Relaxed surfaces of Ag2SiZnS4 (I-4)

Miller indices refer to the conventional cell with roughly a = 5.7 Å, c = 10.1 Å. A slab's termination, or an adsorbate's site, needn't be the most stable one. Unless it was free, the lattice is the bulk crystal's, which may come from another functional.

A (101) slab (6 Ag, 12 S, 3 Si and 3 Zn atoms), relaxed in r2SCAN+rVV10 with the first 8 atoms held:
24
Lattice="5.6856 0 0 -2.8428 5.8087 0 0 0 28.3934" pbc="T T F"
Ag 2.843 3.026 12.158
S 1.155 1.231 12.89
Ag 0 5.235 13.398
S -1.327 3.253 14.221
Si 0 1.635 14.637
S 1.688 5.742 15.203
Zn 2.843 3.844 15.877
S 1.327 2.122 16.235
S 0.759 3.964 7.661
Ag 2.661 5.321 7.997
Ag 2.558 2.595 8.759
S 1.583 0.352 9.306
Si -0.003 4.425 9.597
S -1.165 2.734 10.206
Zn -0.031 0.833 10.989
S 1.307 4.89 11.212
Ag 2.818 0.204 17.204
S -1.696 4.221 17.819
Ag 0.202 2.666 18.5
S 4.5 0.607 19.041
Si 2.916 4.743 19.639
Zn 2.611 1.078 20.216
S 1.714 3.157 20.374
S -1.441 5.254 21.145

A (110) slab (12 Ag, 24 S, 6 Si and 6 Zn atoms), relaxed in r2SCAN+rVV10:
48
Lattice="8.0407 0 0 0 10.1311 0 0 0 26.461" pbc="T T F"
S 0.264 4.037 7.314
S 4.408 9.159 7.29
Ag 2.945 7.446 7.924
Zn 1.416 2.495 8.215
S 6.506 6.503 8.744
S 5.555 1.53 9.141
Si 8.026 5.124 9.124
Si 4.079 10.101 9.09
S 2.011 0.722 9.255
S 1.89 6.091 9.519
Ag 4.475 5.452 9.593
Ag 7.352 0.011 9.735
S 7.858 3.884 10.897
S 4.056 8.959 10.953
Ag 1.918 2.496 11.103
Ag 6.074 7.396 11.067
Zn 5.995 2.498 11.198
Zn 2.174 7.631 11.247
S 4.074 3.816 11.467
S 0.161 8.77 11.576
S 6.31 1.181 13.115
Si 3.995 5.033 13.223
Ag 0.025 5.055 13.19
S 2.276 6.285 13.158
Si 0.025 10.098 13.238
S 1.744 1.219 13.303
S 5.751 6.246 13.346
Ag 3.995 10.12 13.271
S 3.859 3.704 14.885
S 7.987 8.881 14.994
Zn 1.846 2.565 15.214
Zn 6.066 7.563 15.263
Ag 5.987 2.331 15.394
Ag 2.102 7.562 15.358
S 8.005 3.894 15.508
S 4.203 8.95 15.564
Ag 4.709 5.076 16.726
Ag 7.586 0.387 16.868
S 2.13 1.026 16.942
S 2.009 5.788 17.206
Si 4.035 0.058 17.337
S 6.506 6.595 17.32
Si 7.982 5.036 17.371
S 5.555 1.437 17.717
Zn 2.604 7.561 18.246
Ag 1.075 2.381 18.537
S 3.757 9.102 19.147
S 7.653 4.094 19.171

A (101) slab (12 Ag, 24 S, 6 Si and 6 Zn atoms), relaxed in r2SCAN+rVV10 with the first 18 atoms held:
48
Lattice="6.4671 0 0 -1.4685 10.2137 0 0 0 29.2745" pbc="T T F"
Ag 3.968 1.223 12.158
Ag 0 6.33 12.158
S 3.098 3.528 12.89
S -0.87 8.635 12.89
Ag 0.734 2.806 13.398
Ag 3.234 7.912 13.398
S -0.463 4.868 14.221
S 2.036 9.975 14.221
Si 3.968 4.388 14.637
Si 0 9.495 14.637
S 0.447 1.067 15.203
S 2.947 6.174 15.203
Zn 4.702 0.864 15.877
Zn 0.734 5.971 15.877
S 3.823 2.982 16.235
S -0.145 8.089 16.235
Ag 1.468 2.446 17.116
Ag 3.968 7.553 17.116
S 5.524 2.626 7.806
S 1.792 7.486 7.81
Ag 5.851 0.317 8.127
Ag -0.184 6.589 8.84
Ag 3.437 1.765 8.945
S 1.937 3.737 9.141
S 4.592 8.52 9.348
Si -0.043 3.175 9.635
Si 2.464 8.166 9.608
S 1.497 9.997 10.303
S 5.372 4.907 10.355
Zn 3.105 4.745 10.811
Zn -0.737 9.856 10.854
S -0.131 1.751 11.28
S 2.34 6.855 11.336
S 0.531 4.723 17.855
S 3.207 9.94 17.972
Ag 0.891 8.984 18.294
Ag 4.664 3.865 18.405
S 3.431 6.022 19.092
S 1.198 0.908 19.167
Si 1.404 5.481 19.628
Si 5.589 0.648 19.665
Zn 2.417 2.485 20.236
S 0.325 7.256 20.243
Zn 4.536 7.563 20.236
S 4.679 2.392 20.441
Ag 1.91 8.829 20.995
S 1.403 4.197 21.255
S 4.159 9.498 21.358

A (123) slab (12 Ag, 24 S, 6 Si and 6 Zn atoms), relaxed in r2SCAN+rVV10 with the first 19 atoms held:
48
Lattice="6.4671 0 0 -2.4993 12.4653 0 0 0 27.7204" pbc="T T F"
S -0.161 12.078 11.693
Zn 2.203 8.222 11.826
S 3.4 10.207 11.952
Ag -1.031 6.277 12.333
S -0.01 8.634 12.395
Ag 2.203 4.332 12.841
Si 5.436 2.387 13.349
S 3.082 6.653 13.294
S -0.161 4.298 13.724
Zn 2.203 0.442 13.857
S 3.4 2.427 13.983
S -0.01 0.854 14.427
Ag 2.937 10.962 14.365
Ag -0.297 9.017 14.873
S 0.583 11.338 15.325
Si 2.937 7.072 15.38
S 3.807 8.983 15.755
Zn -0.297 5.127 15.888
S 0.901 7.112 16.015
S 1.762 5.144 7.064
Si 1.613 5.434 8.999
Ag 0.988 8.921 8.978
Ag 4.909 7.686 9.09
S -1.044 10.132 9.131
S 2.543 7.305 9.71
S -0.414 5.652 9.854
S 2.525 3.943 10.333
Zn 4.744 3.928 10.253
Ag 1.576 1.751 10.774
S 5.57 2.026 11.222
Si -1.035 10.157 11.247
Ag 2.247 12.181 11.215
Ag 2.889 3.178 16.484
S 3.972 5.585 16.484
Ag -0.161 1.179 17.001
S 0.514 3.577 17.34
Si 0.416 11.709 17.447
Zn 3.447 10.265 17.586
S 3.872 1.136 17.751
S -1.538 11.794 18.26
Ag 1.007 7.726 18.489
S 1.443 10.217 18.588
Ag 3.251 5.506 18.877
Si 0.349 3.988 19.494
Zn 3.309 2.45 19.569
S 1.117 5.889 20.058
S 4.789 4.027 20.193
S 1.267 2.363 20.443

A (211) slab (10 Ag, 20 S, 5 Si and 5 Zn atoms), relaxed in r2SCAN+rVV10 with the first 14 atoms held:
40
Lattice="6.4671 0 0 -1.0308 10.2671 0 0 0 26.4704" pbc="T T F"
Si 5.436 8.693 11.516
S 3.4 9.219 11.872
Ag 4.702 5.008 12.132
Ag 3.968 1.323 12.749
S 2.339 5.686 12.699
S 1.614 2.313 13.038
Zn 2.203 7.906 13.365
S -0.01 8.609 13.387
Si 1.468 4.221 13.982
S 5.899 4.748 14.338
Ag 0.734 0.536 14.599
S 4.838 1.214 15.165
Ag 5.436 7.119 15.215
S 3.082 8.109 15.505
S 4.806 4.389 7.737
S 3.895 1.083 7.854
Ag 0.65 5.204 7.968
S 2.2 7.21 8.092
Ag 5.912 0.245 8.71
Zn 4.044 6.244 8.805
Si 3.975 2.856 8.994
S 1.986 3.491 9.434
Ag 2.334 9.332 9.427
Ag 1.648 6.297 10.374
S 0.055 10.127 10.363
S 5.539 6.809 10.541
Zn 0.767 2.179 10.83
S 5.004 2.786 10.916
Zn 4.732 3.393 15.826
S 2.536 4.209 15.845
Si 2.999 10.016 16.503
S 1.967 0.278 16.897
Ag 1.065 2.618 17.099
Ag 2.753 6.286 17.323
S 0.155 6.84 17.556
Zn -0.571 8.994 17.629
S 5.409 3.53 18.083
S 3.995 9.913 18.331
Si 5.127 5.577 18.36
S 3.712 6.264 19.602
